Relaxed structures from a DFT study of the aqueous equilibrium [Ru(H2O)6]³⁺ + C9H6NO⁻ ⇌ [Ru(C9H6NO)(H2O)4]²⁺ + 2 H2O; ligand, in any protonation state: 8-hydroxyquinolinate

They can include metastable forms and fragments. Learned potentials proposed many of the starting structures.

A dissolved species (9 C, 14 H, 1 N, 5 O and 1 Ru atoms, charge +2, doublet), relaxed in B3LYP-D4 in a continuum of water:
30
pbc="F F F"
Ru -0.532 0.269 1.551
O -1.16 1.452 0.145
C -0.696 1.143 -1.076
C -0.995 1.863 -2.224
C -0.459 1.447 -3.467
C 0.36 0.337 -3.577
C 0.684 -0.42 -2.417
C 1.506 -1.577 -2.4
C 1.745 -2.228 -1.205
C 1.174 -1.739 -0.011
N 0.404 -0.658 -0.001
C 0.148 0.002 -1.175
H -1.641 2.74 -2.159
H -0.705 2.026 -4.361
H 0.764 0.027 -4.542
H 1.941 -1.941 -3.334
H 2.37 -3.12 -1.161
H 1.349 -2.238 0.943
O -1.631 1.34 3.053
O -2.173 -0.954 1.298
O 0.111 -0.997 3.108
O 1.123 1.461 1.848
H -1.962 2.202 2.746
H -1.132 1.53 3.867
H -1.992 -1.87 1.021
H -2.781 -1.003 2.057
H 0.01 -0.659 4.015
H 1.001 -1.384 3.055
H 1.176 1.897 2.716
H 1.992 1.052 1.685

A dissolved species (9 C, 14 H, 1 N, 5 O and 1 Ru atoms, charge +2, doublet), relaxed in B3LYP-D4 in a continuum of water:
30
pbc="F F F"
Ru 1.375 -0.625 0.697
O 1.5 1.094 -0.199
C 0.347 1.508 -0.748
C 0.193 2.718 -1.41
C -1.067 3.056 -1.961
C -2.159 2.211 -1.864
C -2.03 0.965 -1.192
C -3.07 0.012 -1.032
C -2.818 -1.169 -0.363
C -1.532 -1.421 0.161
N -0.544 -0.544 0.029
C -0.769 0.633 -0.638
H 1.043 3.396 -1.5
H -1.17 4.013 -2.479
H -3.123 2.484 -2.296
H -4.061 0.223 -1.442
H -3.596 -1.921 -0.226
H -1.311 -2.349 0.691
O 1.957 -1.604 -1.022
O 3.442 -0.559 1.281
O 1.279 -2.491 1.669
O 0.794 0.304 2.443
H 3.837 0.327 1.207
H 2.792 -2.102 -0.957
H 0.457 -2.713 2.139
H 1.401 0.203 3.198
H 1.303 -2.202 -1.426
H -0.1 0.1 2.771
H 2.009 -2.702 2.277
H 3.62 -0.846 2.193

A dissolved species (9 C, 14 H, 1 N, 5 O and 1 Ru atoms, charge +2, doublet), relaxed in B3LYP-D4 in a continuum of water:
30
pbc="F F F"
Ru 0.527 1.138 1.075
O -1.115 1.509 0.106
C -1.481 0.538 -0.743
C -2.626 0.581 -1.526
C -2.916 -0.497 -2.398
C -2.089 -1.602 -2.497
C -0.908 -1.674 -1.707
C 0.02 -2.747 -1.72
C 1.135 -2.698 -0.907
C 1.344 -1.583 -0.067
N 0.489 -0.568 -0.034
C -0.623 -0.593 -0.835
H -3.29 1.445 -1.464
H -3.822 -0.445 -3.008
H -2.325 -2.424 -3.175
H -0.157 -3.603 -2.376
H 1.866 -3.507 -0.896
H 2.219 -1.522 0.583
O 0.34 2.987 2.158
O -0.527 0.174 2.562
O 1.63 2.083 -0.391
O 2.318 0.787 2.126
H 0.794 3.01 3.018
H 0.666 3.764 1.673
H -0.489 0.577 3.447
H -0.348 -0.776 2.675
H 2.272 1.531 -0.871
H 2.103 2.886 -0.11
H 2.517 -0.124 2.4
H 2.477 1.351 2.903

A dissolved species with 12 outer waters (9 C, 38 H, 1 N, 17 O and 1 Ru atoms, charge +2, doublet), relaxed in B3LYP-D4 in a continuum of water:
66
pbc="F F F"
Ru 0.075 0.212 -0.435
O -1.472 0.774 -1.507
C -1.805 -0.087 -2.481
C -2.877 0.092 -3.343
C -3.134 -0.871 -4.349
C -2.339 -1.992 -4.507
C -1.232 -2.199 -3.641
C -0.335 -3.297 -3.718
C 0.72 -3.378 -2.831
C 0.89 -2.381 -1.847
N 0.058 -1.354 -1.741
C -0.984 -1.239 -2.626
H -3.51 0.975 -3.242
H -3.983 -0.713 -5.019
H -2.544 -2.724 -5.291
H -0.486 -4.062 -4.483
H 1.434 -4.202 -2.869
H 1.714 -2.424 -1.141
O -0.052 1.984 0.803
O -1.13 -0.828 0.835
O 1.34 1.217 -1.742
O 1.708 -0.354 0.758
H 0.47 1.856 1.637
H 0.358 2.746 0.313
H -1.263 -0.442 1.753
H -0.881 -1.797 0.933
H 2.256 0.838 -1.73
H 1.397 2.187 -1.534
H 1.878 -1.324 0.932
H 1.66 0.088 1.651
O 4.223 -2.833 -0.748
H 4.147 -1.883 -0.987
H 5.15 -2.957 -0.494
O -1.258 4.753 -1.902
H -1.948 4.155 -1.509
H -1.491 5.645 -1.605
O 1.008 3.736 -0.906
H 1.666 4.417 -0.702
H 0.215 4.2 -1.299
O -0.379 -3.347 0.994
H 0.601 -3.306 1.074
H -0.682 -3.822 1.782
O 3.673 -0.075 -1.174
H 3.223 -0.077 -0.302
H 4.457 0.485 -1.063
O -3.032 2.937 -0.91
H -2.511 2.136 -1.157
H -3.028 2.919 0.068
O 2.352 -2.899 1.223
H 3.097 -2.989 0.572
H 2.744 -3.016 2.102
O -1.49 0.265 3.211
H -2.008 1.062 2.964
H -2.031 -0.246 3.861
O -2.98 -1.17 5.009
H -3.218 -2.053 4.681
H -2.519 -1.338 5.846
O -2.505 2.539 1.898
H -2.475 3.364 2.407
H -1.607 2.446 1.5
O 1.144 0.995 2.965
H 0.272 0.689 3.305
H 1.653 1.382 3.718
O 2.636 2.079 4.981
H 2.637 1.548 5.794
H 2.33 2.956 5.265
